Tetragonal Ca4WSnO8 from first principles

This crystal was modelled from Sr4MnSnO8 (P4/mmm; itself a constructed crystal) by replacing Mn by W, then replacing Sr by Ca.

We optimised the atoms and lattice with plane-wave r2SCAN in VASP, keeping the symmetry. For comparison we relaxed it with PBEsol (VASP) and the machine-learned potential MACE-MPA-0.

Computing times, on virtual CPUs of a shared Intel Xeon server
Method | k-points | One run
r2SCAN (VASP) | 9×9×3 | 2.7 min on 4 CPUs
PBEsol (VASP) | 9×9×3 | 2.8 min on 2 CPUs
MACE-MPA-0 | n/a | under 1 s on 1 CPU
One run is the wall time to compute the 14-atom cell from scratch, at fixed geometry with those k-points, plus any analysis of its bands, orbitals and charges, which differs between methods.

A machine-learned potential finds that this structure, once disturbed, distorts and gains at least 42 meV per atom. Optical values are for the mean permittivity over polarisations, from direct transitions, broadened by 0.1 eV or more, and lack excitons, local fields and phonons. They have a k-mesh of their own (14×14×4), which can leave them a few per cent off. Free electrons have Gaussian fillings of 0.2 eV here, and an assumed damping of 0.1 eV. In tests on transparent crystals, the index at 589 nm was typically 11% too high in PBEsol and 6% too high in r2SCAN. In tests on known metals, the reflectance of orange or red light was typically 5 points off, but up to 30 in coloured ones such as copper and gold. In tests on known crystals, the index and extinction at 193 nm were typically 0.1 off, and at times 0.6. The density of states is a broadened average over interpolated bands, and can be 20% or more from the value at the Fermi level itself.

data_Ca4WSnO8
_symmetry_space_group_name_H-M 'P4/mmm'
_symmetry_Int_Tables_number 123
_cell_length_a 3.93
_cell_length_b 3.93
_cell_length_c 12.155
_cell_angle_alpha 90
_cell_angle_beta 90
_cell_angle_gamma 90
loop_
_atom_site_label
_atom_site_fract_x
_atom_site_fract_y
_atom_site_fract_z
O1 0 0.5 0.5
O2 0 0.5 0
O3 0 0 0.1702
O4 0.5 0.5 0.3299
W1 0 0 0
Ca1 0 0 0.3512
Ca2 0.5 0.5 0.1489
Sn1 0.5 0.5 0.5

At 0 K, MACE-MPA-0 finds it unstable, with imaginary vibration at the zone centre (down to 87i cm⁻¹).

Property | Method and value
Formation energy (eV/atom) | r2SCAN gives −2.633, PBEsol gives −2.489
Volume per atom (Å³) | r2SCAN gives 13.41, PBEsol gives 13.28, MACE-MPA-0 gives 14.03
Reflectance at 589 nm (%) | r2SCAN gives 7.2, PBEsol gives 10.5
Refractive index at 589 nm | r2SCAN gives 1.72, PBEsol gives 1.90
Extinction coefficient at 193 nm | r2SCAN gives 0.58, PBEsol gives 0.97
Density of states within 0.4 eV of E_F (states/eV per atom) | r2SCAN gives 0.18, PBEsol gives 0.20

It has no band gap in r2SCAN, and the states at the Fermi level are mainly W d.